Relaxed structures from a DFT study of an O vacancy near the interface of Si4O5N2 on Si(001)

They can include metastable forms and reference structures, such as a clean host or a free molecule. Learned potentials proposed many of the starting structures, and made any amorphous part.

A periodic cell (H12N44O107Si308, charge +1, net moment 1 μB), relaxed in HSE06:
471
Lattice="11.5491 11.5491 0 -11.5491 11.5491 0 -0.5436 -0.5228 28.8671" pbc="T T T"
O -0.636 7.266 0.158
O -0.63 18.81 0.165
O -11.155 11.346 0.331
O -8.246 11.307 0.346
O 0.392 11.334 0.326
O 3.301 11.303 0.341
Si -1.247 11.401 0.53
Si 10.302 11.407 0.525
Si -2.251 3.815 0.578
O 5.155 6.017 0.616
Si -6.607 11.235 0.638
Si 4.941 11.234 0.634
Si 2.174 15.095 0.631
Si -2.247 15.367 0.581
O 5.149 17.568 0.61
Si 2.198 3.55 0.675
Si -6.979 7.527 0.679
Si 4.578 7.525 0.68
Si -6.365 14.826 0.84
Si 5.169 14.827 0.83
Si -2.073 7.43 1.003
Si 2.278 7.574 1.044
Si -2.073 18.979 1
Si 2.271 19.123 1.041
Si -9.703 11.341 1.141
Si 1.846 11.336 1.138
Si -1.984 13.324 1.833
Si 9.564 13.324 1.834
O -5.992 8.063 1.857
O 5.555 8.063 1.865
Si 1.799 5.513 2.048
Si -1.993 9.559 1.976
Si 9.556 9.562 1.971
Si 5.462 16.774 2.049
Si 1.785 17.055 2.026
Si -6.066 12.996 2.145
Si 5.48 12.998 2.136
Si -6.081 16.776 2.057
Si -2.165 5.5 2.231
Si 1.835 13.371 2.229
Si -2.173 17.052 2.232
Si -6.015 9.652 2.303
Si 5.535 9.654 2.304
Si -9.704 13.366 2.251
Si 1.819 9.412 2.399
Si 1.816 20.962 2.398
Si -3.968 13.261 3.272
Si 7.579 13.262 3.269
Si -0.191 1.852 3.426
Si -0.146 5.55 3.44
Si -4.157 5.591 3.421
Si -3.932 9.641 3.4
Si 7.619 9.643 3.398
Si -0.19 13.401 3.422
Si -4.157 17.143 3.429
Si -0.15 17.098 3.434
Si 3.65 5.554 3.525
Si -0.209 9.446 3.53
Si 3.64 17.099 3.51
Si -0.212 20.995 3.528
Si -7.847 13.265 3.647
Si 3.694 13.27 3.63
Si -7.86 9.559 3.753
Si 3.69 9.561 3.754
Si -4.051 7.598 4.709
Si 7.5 7.603 4.712
Si -4.051 15.19 4.744
Si 7.497 15.19 4.741
Si -0.194 7.489 4.823
Si -0.184 11.443 4.792
Si 11.363 11.442 4.793
Si -3.966 11.476 4.825
Si 7.582 11.477 4.824
Si -0.194 19.038 4.82
Si -0.17 3.696 4.871
Si 3.699 7.509 4.886
Si -7.848 15.228 4.929
Si -0.171 15.246 4.867
Si 3.698 15.228 4.92
Si 3.694 19.053 4.878
Si -7.907 11.44 5.065
Si 3.64 11.448 5.057
Si -2.144 7.527 6.141
Si -2.142 19.078 6.142
Si -2.136 3.696 6.169
Si 1.747 3.68 6.245
Si -5.911 7.55 6.186
Si 1.736 7.53 6.194
Si 5.643 7.554 6.192
Si -5.89 11.423 6.228
Si -2.072 11.441 6.196
Si 5.657 11.427 6.224
Si 9.476 11.442 6.197
Si -5.903 15.218 6.224
Si -2.134 15.245 6.168
Si 1.747 15.23 6.241
Si 5.644 15.218 6.218
Si 1.735 19.079 6.191
Si -9.883 11.433 6.261
Si 1.668 11.434 6.259
Si -2.129 5.626 7.544
Si -2.104 9.477 7.51
Si 1.712 9.474 7.538
Si 9.445 9.478 7.512
Si -2.129 17.176 7.544
Si 1.709 21.022 7.538
Si 1.723 1.78 7.619
Si -5.901 5.624 7.554
Si 1.746 5.627 7.583
Si -5.931 9.478 7.553
Si 5.62 9.483 7.554
Si -5.924 13.314 7.599
Si -2.096 13.34 7.575
Si 1.725 13.33 7.617
Si 5.628 13.316 7.596
Si 9.454 13.341 7.576
Si -5.899 17.174 7.557
Si 1.747 17.176 7.581
Si -4.015 5.631 8.948
Si -0.194 5.633 8.927
Si 3.7 5.636 8.916
Si -7.9 9.5 8.87
Si -4.009 9.492 8.908
Si -0.19 9.487 8.9
Si 3.652 9.5 8.87
Si 7.541 9.495 8.911
Si -7.871 13.306 8.924
Si -4.014 13.312 8.945
Si 3.682 13.307 8.922
Si 7.537 13.312 8.947
Si -0.193 17.186 8.925
Si 3.699 17.185 8.916
Si -0.191 21.04 8.904
Si -0.186 1.784 8.963
Si -0.185 13.332 8.958
Si -4.014 17.183 8.95
Si -0.173 -0.155 10.314
Si -4.022 3.687 10.277
Si -0.173 3.702 10.299
Si -7.888 7.601 10.251
Si -4.016 7.585 10.276
Si -0.171 7.591 10.269
Si 3.664 7.6 10.251
Si 7.534 7.588 10.28
Si -7.891 11.386 10.284
Si -4.025 11.393 10.317
Si -0.173 11.391 10.306
Si 3.665 11.386 10.282
Si 7.528 11.395 10.322
Si -7.867 15.233 10.262
Si -4.028 15.237 10.275
Si 3.69 15.232 10.261
Si -0.172 15.251 10.289
Si -0.172 19.143 10.27
Si -2.109 3.655 11.621
Si 1.771 3.67 11.64
Si -2.085 7.611 11.621
Si 1.751 7.564 11.646
Si -5.964 7.67 11.601
Si 5.585 7.67 11.606
Si -5.954 15.249 11.625
Si -2.109 15.204 11.608
Si 1.773 15.218 11.628
Si 5.605 15.245 11.627
Si 1.749 19.121 11.649
Si -2.084 19.168 11.625
Si -9.785 11.391 11.688
Si -5.984 11.4 11.658
Si -2.092 11.4 11.674
Si 1.766 11.385 11.677
Si 5.57 11.399 11.661
Si 9.459 11.406 11.684
Si -2.059 5.626 12.844
Si -5.998 5.709 12.841
Si 5.536 5.709 12.846
Si -2.065 17.173 12.832
Si 1.758 5.601 12.965
Si -5.993 13.323 13.008
Si -2.102 13.32 13.042
Si 1.75 13.312 13.045
Si 5.573 13.32 13.014
Si 1.761 17.149 12.952
Si -2.1 1.773 13.06
Si 1.745 1.768 13.063
Si -9.745 9.474 13.077
Si -5.937 9.534 13.1
Si -2.102 9.5 13.062
Si 1.812 9.467 13.064
Si 5.621 9.534 13.107
Si 9.451 9.507 13.073
Si -4.023 5.794 14.04
Si -4.03 17.339 14.027
Si -0.208 17.005 14.235
Si -0.207 5.458 14.258
Si 3.694 5.693 14.311
Si 3.703 17.239 14.289
Si -0.182 1.731 14.45
Si -0.146 9.416 14.37
Si -4.07 13.298 14.355
Si -0.18 13.271 14.424
Si 7.486 13.288 14.384
Si -7.876 13.383 14.438
Si 3.676 13.375 14.42
Si -0.15 20.987 14.394
Si -7.833 9.476 14.521
Si 3.717 9.468 14.518
Si -3.997 9.629 14.497
Si 7.559 9.637 14.511
Si -4.207 3.877 15.283
Si -4.219 15.425 15.272
Si -0.117 7.385 15.538
Si -0.126 18.928 15.517
Si -4.011 7.564 15.595
Si 7.534 7.556 15.577
Si 3.608 3.833 15.75
Si 3.616 15.374 15.72
Si -0.258 3.642 15.846
Si -11.733 11.329 15.811
Si -0.177 11.307 15.769
Si -7.816 11.469 15.814
Si 3.741 11.463 15.798
Si -0.257 15.178 15.816
Si -7.805 7.484 15.855
Si 3.736 7.491 15.877
Si -3.956 11.554 16.015
Si 7.619 11.546 16.059
Si -2.475 15.425 16.726
Si -2.476 3.898 16.755
Si -2.052 7.123 16.794
Si -5.921 16.01 16.787
Si 5.623 16 16.78
Si -2.062 18.641 16.765
Si -5.768 6.799 16.934
Si 5.786 6.812 16.937
Si 1.693 18.449 16.899
Si 1.687 6.928 16.952
Si 1.747 11.733 16.991
Si -9.801 11.766 17.018
H 1.712 13.233 17.013
H -9.822 13.266 17.007
Si 1.715 15.953 17.028
Si 1.709 4.406 17.081
Si -5.975 11.533 17.314
Si 5.57 11.52 17.311
N -2.254 5.471 17.422
Si -1.904 11.48 17.38
N -2.251 16.986 17.401
Si 9.68 11.52 17.478
O -3.24 2.792 17.781
O -3.224 14.31 17.763
O 1.352 7.93 18.238
O -6.179 10.143 18.221
O 5.315 10.131 18.215
O 1.381 19.404 18.206
O -5.486 15.516 18.332
O 6.031 15.504 18.329
O -2.16 10.259 18.419
N -5.887 12.915 18.436
N 5.649 12.906 18.425
N -1.797 19.19 18.408
O -1.301 1.12 18.54
O -5.271 6.961 18.497
O 6.279 6.999 18.495
N -1.767 7.674 18.453
O 9.457 10.241 18.452
O -1.282 12.611 18.478
O 2.017 15.305 18.523
O 2.005 3.733 18.561
Si -4.63 14.165 18.588
Si 6.904 14.162 18.597
Si -1.858 17.564 18.939
Si -1.851 6.034 18.961
Si 1.855 11.538 19.327
Si -2.224 8.989 19.414
Si -9.699 11.53 19.354
Si -2.172 20.497 19.416
O -0.421 5.467 19.465
O -8.139 8.696 19.537
Si -7.131 9.966 19.547
O -0.426 17.006 19.456
O 3.326 8.764 19.634
Si 4.404 9.979 19.571
N -7.98 11.48 19.617
N 3.549 11.491 19.625
Si 1.729 8.448 19.713
Si 1.805 19.949 19.659
Si -6.997 12.899 19.798
Si 4.551 12.901 19.79
Si -4.431 7.037 19.88
Si -0.602 13.016 19.858
N 1.085 13.095 19.886
Si -4.419 18.62 19.877
Si -0.674 1.335 20.04
N 1.053 1.518 19.954
Si 1.935 3.067 20.04
N -3.785 8.646 20.014
N 7.795 8.672 20.022
N -10.358 10.016 20.029
Si 1.98 14.667 20.005
N -3.071 5.923 20.128
N 1.09 10.114 20.102
O -4.104 13.869 20.09
O 7.399 13.866 20.1
N -3.081 17.47 20.107
N -8.054 14.087 20.595
N 3.507 14.116 20.57
O 1.278 7.178 20.693
O -4.014 11.21 20.743
O 1.349 18.682 20.656
O -1.169 20.591 20.739
Si 0.429 5.728 20.823
O -1.307 9.302 20.794
O -6.171 9.712 20.824
O 5.399 9.717 20.809
O 7.545 11.247 20.823
O -1.337 14.151 20.791
Si 0.442 17.286 20.802
O -1.4 2.5 20.909
H -5.427 6.808 20.929
H 6.125 6.838 20.917
O 10.625 11.555 20.913
O 1.349 15.889 20.949
O 1.341 4.343 20.97
Si -4.572 9.718 21.067
Si 7.003 9.745 21.078
O -1.005 11.876 21.138
Si -4.475 12.712 21.169
Si 7.046 12.739 21.231
Si -0.091 21.751 21.165
Si -0.157 10.344 21.268
N 5.364 12.721 21.339
N -6.141 12.751 21.35
Si -2.548 5.644 21.736
Si -2.55 17.176 21.727
N -0.814 5.881 22.031
N -0.793 17.43 22.022
H -8.588 12.045 22.089
H 2.867 12.134 22.075
Si -7.645 13.163 22.088
Si -1.791 13.238 22.07
Si 3.887 13.188 22.073
O -2.92 4.153 22.227
Si -2.296 2.668 22.274
O -3.354 13.038 22.333
O 7.988 13.21 22.452
O -3.467 18.266 22.523
O -3.467 6.695 22.554
O -4.25 9.266 22.599
O 7.281 9.27 22.612
O -10.991 10.353 22.651
O 0.427 10.546 22.762
Si -4.334 7.811 23.324
Si 7.21 7.81 23.315
O -5.918 7.428 23.37
O 5.631 7.404 23.369
O -1.103 13.558 23.456
O -1.391 2.434 23.58
O 3.974 13.592 23.647
H 1.302 4.795 23.701
Si -0.605 6.152 23.725
O -7.58 13.58 23.66
H 1.307 16.333 23.695
Si -0.611 17.681 23.719
O -0.776 7.739 24.062
Si -10.539 10.871 24.147
O -0.781 19.247 24.129
N 0.838 5.448 24.317
O 3.237 8.031 24.349
O -8.32 8.071 24.337
Si 1.059 10.87 24.276
O 2.566 11.462 24.348
N 0.829 16.973 24.314
H -4.469 4.356 24.35
O -9.038 11.48 24.358
H -4.452 15.842 24.398
O -1.957 17.027 24.385
O -1.919 5.53 24.454
O 0.043 0.525 24.6
Si -6.843 7.497 24.697
Si 4.723 7.478 24.704
Si -1.062 1.64 24.946
N -3.729 7.74 24.924
Si -7.96 12.565 24.921
Si 3.619 12.584 24.916
N -3.732 19.275 24.914
O 0.186 12.013 24.997
Si -0.982 13.104 25.036
N 0.911 9.402 25.102
N 0.88 21.01 25.105
N -4.443 4.941 25.171
N -4.437 16.472 25.184
Si -3.176 6.079 25.32
Si -0.633 8.718 25.35
Si -3.171 17.617 25.301
O -6.94 6.011 25.373
O 4.621 6 25.392
O -6.631 11.784 25.417
O 4.939 11.81 25.425
Si -0.638 20.287 25.37
Si -9.353 8.48 25.539
O -1.74 9.884 25.467
O 9.787 9.886 25.468
Si 2.219 8.427 25.562
O -2.328 12.418 25.594
O 9.215 12.442 25.611
N -6.182 8.602 25.838
N 5.379 8.598 25.833
O -0.628 14.379 25.929
O -0.527 2.735 25.993
Si 1.339 5.502 25.971
Si 7.059 8.814 26.041
N -4.277 10.531 26.041
N 7.275 10.535 26.045
Si 1.347 17.077 25.957
Si -4.504 8.81 26.05
O -8.495 13.468 26.147
O 3.048 13.49 26.123
Si -5.813 5.13 26.174
O 1.833 7.015 26.244
Si -5.805 16.666 26.189
O 1.816 18.601 26.203
Si -2.648 10.973 26.275
Si 8.904 10.996 26.27
O 2.467 4.419 26.378
O 2.475 15.998 26.375
O -0.637 7.866 26.712
O 2.961 9.33 26.662
O -8.6 9.355 26.655
Si -5.628 11.444 26.665
Si 5.935 11.451 26.673
N -6.449 15.201 26.811
N 5.099 15.211 26.801
O -0.629 19.47 26.759
N -2.68 6.151 26.939
N -2.655 17.71 26.915
N -0.007 5.213 27.006
Si -8.144 14.811 27.023
Si 3.404 14.827 27.01
N 0.001 16.796 26.996
Si -7.111 9.084 27.188
Si 4.458 9.078 27.189
O -5.08 12.825 27.308
O 6.475 12.832 27.324
Si -0.418 15.166 27.337
Si -0.404 3.575 27.359
O -5.25 6.018 27.421
Si -1.089 6.476 27.427
O -5.229 17.554 27.429
Si -1.075 18.06 27.429
O -4.099 8.362 27.56
O 7.462 8.36 27.55
N -6.463 10.521 27.89
N 5.09 10.522 27.889
O -2.322 10.999 27.86
O 9.226 11.005 27.86
Si -5.478 14.276 27.948
Si 6.065 14.287 27.946
Si -3.898 18.327 27.937
Si -3.919 6.779 27.952
O 0.705 2.819 28.241
O -7.19 7.883 28.246
O 4.386 7.878 28.249
O 0.708 14.369 28.163
O -1.689 3.556 28.301
O -1.669 15.131 28.321
O -4.138 3.419 28.521
O -4.119 14.949 28.5
H 1.219 18.839 28.548
H 1.212 7.282 28.555
N -8.364 14.529 28.738
N 3.173 14.53 28.721

A periodic cell (H12N44O107Si308), relaxed in HSE06:
471
Lattice="11.5491 11.5491 0 -11.5491 11.5491 0 -0.5436 -0.5228 28.8671" pbc="T T T"
O -0.633 7.289 0.165
O -0.635 18.816 0.166
O -11.166 11.349 0.32
O -8.255 11.317 0.348
O 3.301 11.314 0.332
O 0.39 11.354 0.313
Si -1.251 11.435 0.492
Si 10.291 11.41 0.512
Si -2.25 3.826 0.577
O 5.144 6.02 0.613
Si -6.615 11.247 0.637
Si 4.942 11.235 0.616
Si -2.251 15.377 0.575
O 5.144 17.576 0.613
Si 2.184 3.562 0.667
Si -6.98 7.535 0.678
Si 4.573 7.531 0.665
Si 2.194 15.105 0.654
Si -6.378 14.833 0.844
Si 5.188 14.829 0.827
Si -2.074 7.449 1.004
Si 2.274 7.58 1.037
Si -2.08 18.992 0.994
Si 2.27 19.129 1.043
Si -9.715 11.348 1.136
Si 1.843 11.348 1.125
O 5.561 8.071 1.841
Si -1.987 13.336 1.828
Si 9.563 13.33 1.827
O -5.997 8.072 1.859
Si 1.791 5.522 2.045
Si -1.997 9.585 1.956
Si 9.552 9.57 1.97
Si 5.466 16.779 2.048
Si 1.793 17.064 2.038
Si -6.072 13.003 2.146
Si 5.483 12.996 2.13
Si -6.088 16.783 2.056
Si -2.175 5.514 2.227
Si -9.716 13.374 2.244
Si 1.841 13.373 2.236
Si -2.174 17.063 2.225
Si -6.019 9.663 2.3
Si 5.532 9.659 2.29
Si 1.813 9.422 2.386
Si 1.811 20.969 2.395
Si -3.97 13.266 3.27
Si 7.579 13.264 3.266
Si -0.197 1.854 3.424
Si -4.16 5.6 3.424
Si -0.155 5.556 3.436
Si 7.613 9.647 3.394
Si -3.932 9.652 3.392
Si -0.191 13.406 3.419
Si -4.159 17.146 3.424
Si -0.152 17.104 3.433
Si 3.643 5.559 3.523
Si -0.216 9.457 3.516
Si 3.646 17.101 3.517
Si -0.216 20.999 3.527
Si -7.857 13.269 3.642
Si 3.7 13.266 3.632
Si 3.687 9.563 3.742
Si -7.865 9.564 3.75
Si -4.052 7.608 4.707
Si 7.496 7.604 4.709
Si -4.054 15.193 4.742
Si 7.495 15.193 4.739
Si -0.198 7.499 4.814
Si -0.186 11.447 4.788
Si 11.361 11.444 4.793
Si -3.968 11.48 4.824
Si 7.581 11.479 4.822
Si -0.196 19.041 4.819
Si -0.175 3.7 4.868
Si 3.695 7.513 4.882
Si -7.853 15.231 4.926
Si -0.173 15.249 4.865
Si 3.7 15.226 4.921
Si 3.695 19.058 4.88
Si -7.911 11.445 5.062
Si 3.642 11.444 5.055
Si -2.144 7.531 6.139
Si -2.144 19.077 6.141
Si -2.138 3.696 6.168
Si 1.743 3.681 6.243
Si 1.731 7.534 6.189
Si -5.91 7.555 6.186
Si 5.639 7.554 6.189
Si -5.892 11.425 6.226
Si -2.073 11.443 6.195
Si 5.657 11.424 6.224
Si 9.474 11.44 6.197
Si -5.906 15.218 6.222
Si -2.136 15.245 6.168
Si 1.747 15.228 6.24
Si 5.645 15.217 6.22
Si 1.734 19.079 6.191
Si -9.885 11.433 6.261
Si 1.667 11.433 6.256
Si -2.13 5.628 7.542
Si -2.104 9.478 7.511
Si 1.709 9.475 7.537
Si 9.444 9.476 7.513
Si -2.13 17.175 7.544
Si 1.709 21.021 7.538
Si 1.721 1.779 7.619
Si -5.9 5.625 7.553
Si 1.743 5.629 7.58
Si -5.932 9.481 7.554
Si 5.619 9.481 7.555
Si -5.924 13.314 7.6
Si -2.095 13.34 7.576
Si 1.724 13.327 7.616
Si 5.627 13.313 7.598
Si 9.453 13.339 7.576
Si -5.902 17.175 7.556
Si 1.747 17.174 7.58
Si -4.015 5.631 8.949
Si -0.196 5.633 8.927
Si 3.696 5.634 8.917
Si -7.9 9.496 8.871
Si -4.01 9.491 8.909
Si -0.191 9.487 8.903
Si 3.65 9.498 8.87
Si 7.54 9.489 8.912
Si -7.872 13.302 8.924
Si -4.012 13.309 8.947
Si 3.681 13.3 8.923
Si 7.536 13.306 8.947
Si -4.015 17.18 8.95
Si -0.193 17.18 8.926
Si 3.7 17.182 8.916
Si -0.191 21.035 8.905
Si -0.187 1.779 8.963
Si -0.184 13.328 8.961
Si -0.175 -0.162 10.315
Si -4.024 3.682 10.274
Si -0.173 3.698 10.296
Si -7.887 7.597 10.253
Si -4.016 7.584 10.279
Si -0.175 7.59 10.271
Si 3.66 7.6 10.252
Si 7.534 7.583 10.281
Si -7.892 11.381 10.286
Si -4.023 11.39 10.32
Si -0.17 11.388 10.313
Si 3.666 11.38 10.287
Si 7.528 11.387 10.325
Si -7.865 15.229 10.262
Si -4.024 15.234 10.277
Si -0.17 15.247 10.295
Si 3.689 15.227 10.26
Si -0.17 19.136 10.271
Si -2.11 3.648 11.617
Si 1.771 3.663 11.637
Si -2.086 7.612 11.628
Si -5.964 7.665 11.605
Si 5.583 7.665 11.604
Si -5.949 15.238 11.626
Si -2.107 15.199 11.616
Si 1.777 15.213 11.635
Si 5.603 15.233 11.625
Si -2.081 19.16 11.625
Si 1.746 7.566 11.65
Si -9.788 11.378 11.689
Si -5.983 11.391 11.659
Si -2.09 11.396 11.68
Si 1.769 11.38 11.687
Si 5.571 11.388 11.668
Si 9.458 11.395 11.689
Si 1.751 19.11 11.652
Si -2.066 5.619 12.838
Si -6.006 5.696 12.836
Si 5.54 5.702 12.839
Si -2.055 17.171 12.838
Si 1.758 5.596 12.959
Si -5.985 13.311 13.01
Si -2.099 13.314 13.049
Si 5.573 13.311 13.018
Si 1.766 17.141 12.964
Si -2.103 1.766 13.058
Si 1.744 1.757 13.058
Si -9.746 9.459 13.081
Si -5.931 9.528 13.108
Si -2.1 9.499 13.076
Si 1.804 9.464 13.081
Si 5.621 9.521 13.115
Si 9.454 9.492 13.078
Si 1.76 13.309 13.055
Si -4.034 5.777 14.031
Si -4.026 17.338 14.023
Si -0.211 5.452 14.243
Si 3.698 5.681 14.301
Si -0.201 16.999 14.251
Si 3.709 17.222 14.304
Si -0.184 1.715 14.444
Si -0.151 9.43 14.401
Si -4.065 13.277 14.368
Si -0.172 13.266 14.426
Si 7.487 13.28 14.388
Si -7.876 13.362 14.428
Si 3.685 13.368 14.436
Si -0.149 20.965 14.406
Si -7.833 9.457 14.522
Si 3.715 9.456 14.526
Si -3.994 9.634 14.512
Si 7.564 9.615 14.519
Si -4.217 3.871 15.289
Si -4.213 15.42 15.253
Si -0.124 7.372 15.53
Si -4.02 7.549 15.574
Si -0.113 18.913 15.55
Si -3.998 19.084 15.596
Si 3.602 3.812 15.729
Si 3.628 15.365 15.749
Si -0.266 3.631 15.826
Si -11.734 11.315 15.81
Si -0.179 11.332 15.804
Si -7.82 11.449 15.808
Si 3.736 11.45 15.809
Si -0.251 15.166 15.821
Si -7.793 7.468 15.865
Si 3.749 7.471 15.875
Si -3.932 11.549 16.054
Si 7.622 11.527 16.055
Si -2.478 3.884 16.75
Si -2.476 15.396 16.717
Si -2.071 7.099 16.769
Si -5.928 15.993 16.755
Si 5.638 15.999 16.82
Si -2.049 18.595 16.797
Si 5.8 6.784 16.949
Si 1.693 6.885 16.92
Si 1.715 18.428 16.93
Si -5.75 6.808 16.961
Si -9.801 11.74 17.021
Si 1.753 11.757 17.013
H -9.821 13.24 17.008
H 1.738 13.257 16.995
Si 1.699 4.382 17.052
Si 1.717 15.924 17.061
Si -5.985 11.513 17.311
Si 5.576 11.499 17.306
N -2.271 5.452 17.424
N -2.241 16.941 17.427
Si 9.676 11.481 17.478
Si -1.863 11.554 17.47
O -3.268 14.271 17.698
O -3.235 2.764 17.761
O 1.378 7.844 18.224
O -6.203 10.129 18.222
O 5.362 10.109 18.211
O 1.449 19.387 18.244
O -5.508 15.496 18.296
N -1.825 7.675 18.404
O 9.472 10.186 18.439
N -5.921 12.904 18.414
N 5.648 12.888 18.409
O 6.062 15.481 18.357
N -1.777 19.13 18.441
O -1.323 1.082 18.542
O 1.961 3.72 18.538
O 6.325 6.904 18.506
O -5.242 7.038 18.51
O -2.075 10.28 18.45
O -1.295 12.702 18.532
Si -4.657 14.14 18.548
O 2.007 15.271 18.547
Si 6.92 14.12 18.593
Si -1.878 6.054 18.955
Si -1.834 17.503 18.974
Si 1.851 11.518 19.35
Si -2.17 8.99 19.414
Si -9.703 11.511 19.36
Si -2.154 20.452 19.423
O -0.449 5.491 19.468
O -0.39 16.974 19.478
O -8.103 8.696 19.64
O 3.407 8.674 19.563
Si 4.429 9.937 19.554
Si -7.11 9.984 19.585
N 3.567 11.446 19.607
N -7.991 11.48 19.626
Si 1.8 8.389 19.679
Si 1.838 19.929 19.709
Si -7.017 12.91 19.789
Si 4.553 12.865 19.781
N 1.034 1.496 19.939
Si -4.41 7.156 19.901
N 1.056 13.061 19.945
Si -4.373 18.534 19.89
Si -0.687 1.31 20.037
Si 1.898 3.057 20.019
N 7.813 8.602 20.005
N -3.75 8.766 20.04
N -10.353 9.997 20.048
N 1.186 10.014 20.03
Si -0.675 12.92 20.039
O -4.124 13.882 20.038
Si 1.949 14.599 20.026
N -3.082 5.997 20.144
O 7.449 13.761 20.07
N -3.045 17.367 20.159
N -8.093 14.1 20.568
N 3.504 14.066 20.566
O 1.341 7.126 20.676
O -1.172 9.07 20.739
O 1.361 18.66 20.694
Si 0.425 5.731 20.817
O 5.417 9.67 20.805
O -6.104 9.824 20.838
Si 0.466 17.248 20.834
O -1.165 20.571 20.752
O -1.399 2.482 20.906
H 6.167 6.783 20.934
H -5.416 6.944 20.944
O 7.569 11.164 20.908
O 10.615 11.534 20.914
O -0.924 11.59 20.912
O -1.396 14.12 20.872
O 1.296 4.317 20.953
O -3.943 11.356 21.031
O 1.368 15.854 20.976
Si 7.017 9.652 21.081
Si -4.508 9.836 21.139
Si -0.095 10.23 21.162
Si 7.064 12.678 21.235
Si -0.092 21.736 21.174
N 5.384 12.695 21.323
N -6.176 12.805 21.332
Si -4.494 12.875 21.269
Si -2.547 5.669 21.739
Si -2.514 16.947 21.767
N -0.812 5.9 22.038
N -0.784 17.376 22.049
H -8.62 12.077 22.085
H 2.924 12.054 22.08
Si 3.9 13.147 22.062
Si -7.676 13.197 22.071
O -2.914 4.161 22.193
Si -2.288 14.535 22.209
Si -2.302 2.672 22.262
O 7.988 13.206 22.449
O -3.642 13.614 22.433
O -3.476 6.692 22.583
O 7.318 9.066 22.571
O -4.24 9.278 22.645
O 0.552 10.368 22.649
O -3.543 17.933 22.605
O -11.005 10.357 22.667
Si 7.194 7.619 23.29
Si -4.338 7.82 23.338
O 5.593 7.315 23.362
O -5.923 7.436 23.384
O -1.437 14.139 23.546
O -1.404 2.443 23.578
O 3.973 13.583 23.633
H 1.227 4.721 23.737
Si -0.6 6.176 23.728
O -7.614 13.607 23.65
H 1.283 16.278 23.742
Si -0.594 17.666 23.736
O -0.75 7.755 24.099
Si 0.979 10.921 24.139
O -0.776 19.238 24.121
Si -10.552 10.881 24.159
N 0.845 5.46 24.31
O 3.213 8.064 24.336
N 0.859 16.983 24.328
H -4.475 4.382 24.357
O -8.326 8.079 24.354
O -9.054 11.495 24.369
O 2.477 11.525 24.364
O -1.918 17 24.439
O -1.918 5.55 24.456
O -0.003 12.148 24.51
H -4.472 15.766 24.459
O 0.032 0.539 24.615
Si -6.844 7.512 24.71
Si 4.685 7.469 24.692
Si -1.08 1.654 24.948
N -3.733 7.756 24.939
Si -7.983 12.599 24.916
Si 3.582 12.593 24.905
Si -1.108 13.269 24.873
N -3.748 19.206 24.893
N 0.87 9.517 25.121
N 0.868 21.016 25.117
N -4.437 4.957 25.184
N -4.447 16.436 25.211
Si -3.172 6.1 25.324
Si -3.168 17.571 25.316
O -6.937 6.03 25.395
O 4.594 6.002 25.409
Si -0.647 8.774 25.361
O -6.655 11.825 25.43
O 4.894 11.789 25.411
Si -0.646 20.277 25.365
Si 2.182 8.508 25.53
O -1.769 9.929 25.451
O 9.77 9.871 25.457
O -2.369 12.484 25.533
Si -9.362 8.489 25.552
O 9.205 12.438 25.609
N -6.182 8.625 25.843
N 5.37 8.59 25.805
O -0.565 2.763 25.994
Si 1.335 5.55 25.963
Si 7.055 8.793 25.991
N 7.261 10.524 26.006
N -4.288 10.564 26.042
O -0.563 14.312 25.974
Si 1.349 17.083 25.977
Si -4.501 8.842 26.054
O -8.529 13.513 26.133
O 3.054 13.513 26.123
Si -5.807 5.147 26.187
O 1.777 7.086 26.201
Si -2.659 11.049 26.232
Si -5.821 16.674 26.198
O 1.801 18.613 26.222
Si 8.887 10.987 26.254
O 2.462 4.476 26.405
O 2.487 16.019 26.406
O 2.961 9.364 26.642
Si 5.917 11.44 26.639
O -0.667 7.933 26.736
O -8.607 9.365 26.666
Si -5.641 11.469 26.664
N -6.468 15.214 26.824
N 5.106 15.223 26.807
O -0.651 19.454 26.75
N -2.678 6.176 26.945
N -2.663 17.685 26.933
N -0.012 5.255 27.001
Si -8.164 14.839 27.027
Si 3.413 14.838 27.019
N 0.002 16.783 27.01
Si -7.113 9.1 27.191
Si 4.452 9.077 27.164
O -5.09 12.844 27.318
O 6.459 12.825 27.286
Si -0.408 15.143 27.343
Si -0.41 3.616 27.352
O -5.246 6.031 27.439
Si -1.09 6.522 27.427
O -5.243 17.569 27.433
Si -1.081 18.043 27.432
O 7.47 8.361 27.507
O -4.104 8.389 27.568
O 9.206 10.994 27.848
O -2.314 11.077 27.824
N -6.472 10.54 27.892
N 5.094 10.513 27.874
Si 6.072 14.278 27.929
Si -3.905 18.337 27.929
Si -3.917 6.806 27.953
Si -5.491 14.293 27.955
O 0.707 2.85 28.217
O -7.189 7.898 28.25
O 4.362 7.877 28.225
O 0.713 14.378 28.208
O -1.673 3.599 28.325
O -1.676 15.116 28.311
O -4.12 3.395 28.494
H 1.217 7.282 28.544
O -4.134 14.968 28.512
H 1.214 18.84 28.551
N -8.376 14.537 28.741
N 3.187 14.535 28.73
